Relaxed structures: WSi

In WSi, every Si atom was replaced by Al or Ge. Each began in the structure of WSi, and the atoms and the lattice relaxed within its symmetry.

WSi (P4/nmm), relaxed in vdW-DF3-opt2 (Quantum ESPRESSO):
{"group": "P4/nmm", "origin": 2, "cell": {"a": 3.175, "c": 5.606}, "sites": [["Si", "2c", 0.25, 0.25, 0.3742], ["W", "2c", 0.25, 0.25, 0.8499]]}

WSi (P4/nmm), relaxed in TPSS (VASP):
{"group": "P4/nmm", "origin": 2, "cell": {"a": 3.156, "c": 5.588}, "sites": [["Si", "2c", 0.25, 0.25, 0.3761], ["W", "2c", 0.25, 0.25, 0.8503]]}

WSi (P4/nmm), relaxed in WC (SIESTA):
{"group": "P4/nmm", "origin": 2, "cell": {"a": 3.167, "c": 5.605}, "sites": [["Si", "2c", 0.25, 0.25, 0.3755], ["W", "2c", 0.25, 0.25, 0.8499]]}

WAl (P4/nmm), relaxed in TPSS (VASP):
{"group": "P4/nmm", "origin": 2, "cell": {"a": 3.237, "c": 5.827}, "sites": [["Al", "2c", 0.25, 0.25, 0.3756], ["W", "2c", 0.25, 0.25, 0.8828]]}

WGe (P4/nmm), relaxed in LDA (VASP):
{"group": "P4/nmm", "origin": 2, "cell": {"a": 3.219, "c": 5.728}, "sites": [["Ge", "2c", 0.25, 0.25, 0.3637], ["W", "2c", 0.25, 0.25, 0.8582]]}

WGe (P4/nmm), relaxed in vdW-DF3-opt2 (Quantum ESPRESSO):
{"group": "P4/nmm", "origin": 2, "cell": {"a": 3.248, "c": 5.792}, "sites": [["Ge", "2c", 0.25, 0.25, 0.3625], ["W", "2c", 0.25, 0.25, 0.8588]]}

WGe (P4/nmm), relaxed in TPSS (VASP):
{"group": "P4/nmm", "origin": 2, "cell": {"a": 3.24, "c": 5.787}, "sites": [["Ge", "2c", 0.25, 0.25, 0.3636], ["W", "2c", 0.25, 0.25, 0.8596]]}

WGe (P4/nmm), relaxed in HSE06 (our DFT code):
{"group": "P4/nmm", "origin": 2, "cell": {"a": 3.245, "c": 5.734}, "sites": [["Ge", "2c", 0.25, 0.25, 0.3638], ["W", "2c", 0.25, 0.25, 0.8583]]}

WGe (P4/nmm), relaxed in WC (SIESTA):
{"group": "P4/nmm", "origin": 2, "cell": {"a": 3.248, "c": 5.809}, "sites": [["Ge", "2c", 0.25, 0.25, 0.3641], ["W", "2c", 0.25, 0.25, 0.8595]]}

WAl (P4/nmm), held on the lattice of WSi, relaxed in TPSS (VASP):
{"group": "P4/nmm", "origin": 2, "cell": {"a": 3.156, "c": 5.588}, "sites": [["Al", "2c", 0.25, 0.25, 0.3798], ["W", "2c", 0.25, 0.25, 0.8793]]}

WAl (P4/nmm), held on the lattice of WSi, relaxed in HSE06 (our DFT code):
{"group": "P4/nmm", "origin": 2, "cell": {"a": 3.163, "c": 5.569}, "sites": [["Al", "2c", 0.25, 0.25, 0.3794], ["W", "2c", 0.25, 0.25, 0.8798]]}
